Relaxed structures: Fm-3m Au(110) on P-4m2 AlGaAs2(100) [zincblende (110)]

2 cells of Au(110) on 1 of AlGaAs2(100), with [001] along [010]; the film is strained by −2.5% and −2.8% in the plane and +4.4% along its normal. The learned potential PET-MAD placed the film on the substrate, for up to three pairs of terminations. DFT then relaxed up to 6 Å on each side of the interface, with the rest of the substrate held and the rest of the film rigid, and the same atoms of each slab alone.

The interface (6 Al, 12 As, 16 Au and 6 Ga atoms), relaxed in r2SCAN+rVV10:
40
Lattice="3.9959 0 0 0 5.6719 0 0 0 48" pbc="T T F"
As 1.995 4.082 6.542
Ga 3.993 5.254 7.234
Al 1.998 2.846 8.673
As 3.994 1.431 8.791
As 2.001 4.216 10.746
Ga 0.004 5.653 10.789
As 0 1.421 12.767
Al 1.998 2.836 12.767
Ga 0 0 14.765
As 1.998 4.251 14.765
As 0 1.421 16.763
Al 1.998 2.836 16.763
Ga 0 0 18.761
As 1.998 4.251 18.761
As 0 1.421 20.759
Al 1.998 2.836 20.759
Ga 0 0 22.757
As 1.998 4.251 22.757
As 0.007 1.43 24.744
Al 2.005 2.845 24.773
Ga 0.031 5.662 26.718
As 2.028 4.264 26.787
As 3.963 1.418 28.703
Al 1.968 2.825 28.769
Au 0.817 0.482 30.851
Au 0.874 3.41 30.912
Au 2.811 1.971 32.357
Au 2.788 4.806 32.366
Au 0.783 0.553 33.857
Au 0.768 3.388 33.919
Au 2.766 1.967 35.409
Au 2.774 4.817 35.409
Au 0.767 0.558 36.92
Au 0.767 3.394 36.92
Au 2.765 1.978 38.427
Au 2.765 4.814 38.427
Au 0.768 0.558 40.028
Au 0.768 3.394 40.028
Au 2.769 1.976 41.415
Au 2.769 4.811 41.415

The slab of P-4m2 AlGaAs2(100) [zincblende (110)] alone (6 Al, 12 As and 6 Ga atoms), relaxed in r2SCAN+rVV10:
24
Lattice="3.9959 0 0 0 5.6719 0 0 0 35.84" pbc="T T F"
As 1.995 4.082 6.701
Ga 3.993 5.254 7.393
Al 1.998 2.846 8.833
As 3.994 1.431 8.95
As 2.001 4.216 10.905
Ga 0.004 5.653 10.948
As 0 1.421 12.927
Al 1.998 2.836 12.927
Ga 0 0 14.925
As 1.998 4.251 14.925
As 0 1.421 16.922
Al 1.998 2.836 16.922
Ga 0 0 18.92
As 1.998 4.251 18.92
As 0 1.421 20.918
Al 1.998 2.836 20.918
Ga 0 0 22.916
As 1.998 4.251 22.916
As 3.995 1.404 24.928
Al 1.998 2.827 24.902
As 1.997 4.257 26.903
Ga 3.995 0.018 26.992
Al 1.993 2.421 28.478
As 3.991 1.238 29.139

The strained slab of Fm-3m Au(110) alone (16 Au atoms), relaxed in r2SCAN+rVV10:
16
Lattice="3.9959 0 0 0 5.6719 0 0 0 24" pbc="T T F"
Au 0.802 0.568 6.773
Au 0.802 3.404 6.773
Au 2.799 1.986 8.158
Au 2.799 4.822 8.158
Au 0.801 0.568 9.747
Au 0.801 3.404 9.747
Au 2.799 1.986 11.232
Au 2.799 4.822 11.232
Au 0.801 0.568 12.77
Au 0.801 3.403 12.77
Au 2.798 1.988 14.277
Au 2.798 4.824 14.277
Au 0.802 0.568 15.878
Au 0.802 3.403 15.878
Au 2.802 1.985 17.265
Au 2.802 4.821 17.265

The interface (6 Al, 12 As, 16 Au and 6 Ga atoms), relaxed in r2SCAN+rVV10:
40
Lattice="3.9959 0 0 0 5.6719 0 0 0 48" pbc="T T F"
As 3.987 1.241 6.535
Al 1.989 2.427 7.192
Ga 0 0.022 8.683
As 1.997 4.26 8.774
As 3.993 1.405 10.749
Al 1.996 2.828 10.775
Ga 0 0 12.76
As 1.998 4.251 12.76
As 0 1.421 14.758
Al 1.998 2.836 14.758
Ga 0 0 16.756
As 1.998 4.251 16.756
As 0 1.421 18.754
Al 1.998 2.836 18.754
Ga 0 0 20.752
As 1.998 4.251 20.752
As 0 1.421 22.75
Al 1.998 2.836 22.75
As 2.003 4.257 24.747
Ga 0.004 0.004 24.758
Al 2.031 2.825 26.731
As 0.031 1.425 26.771
Ga 3.949 5.621 28.717
As 1.937 4.196 28.757
Au 2.78 0.384 30.901
Au 2.715 3.123 30.864
Au 0.691 1.761 32.361
Au 0.723 4.603 32.36
Au 2.674 0.34 33.914
Au 2.688 3.176 33.858
Au 0.688 1.766 35.408
Au 0.673 4.588 35.407
Au 2.675 0.342 36.919
Au 2.675 3.178 36.919
Au 0.676 1.762 38.425
Au 0.676 4.598 38.425
Au 2.675 0.342 40.026
Au 2.675 3.178 40.026
Au 0.68 1.759 41.413
Au 0.68 4.595 41.413

The slab of P-4m2 AlGaAs2(100) [zincblende (110)] alone (6 Al, 12 As and 6 Ga atoms), relaxed in r2SCAN+rVV10:
24
Lattice="3.9959 0 0 0 5.6719 0 0 0 35.84" pbc="T T F"
As 3.987 1.241 6.702
Al 1.989 2.427 7.359
Ga 0 0.022 8.849
As 1.997 4.26 8.941
As 3.993 1.405 10.916
Al 1.996 2.828 10.941
Ga 0 0 12.926
As 1.998 4.251 12.926
As 0 1.421 14.924
Al 1.998 2.836 14.924
Ga 0 0 16.922
As 1.998 4.251 16.922
As 0 1.421 18.92
Al 1.998 2.836 18.92
Ga 0 0 20.918
As 1.998 4.251 20.918
As 0 1.421 22.916
Al 1.998 2.836 22.916
As 1.998 4.225 24.941
Ga 0.001 5.657 24.893
As 0 1.43 26.894
Al 1.998 2.85 27.011
Ga 0 5.255 28.447
As 1.998 4.088 29.144
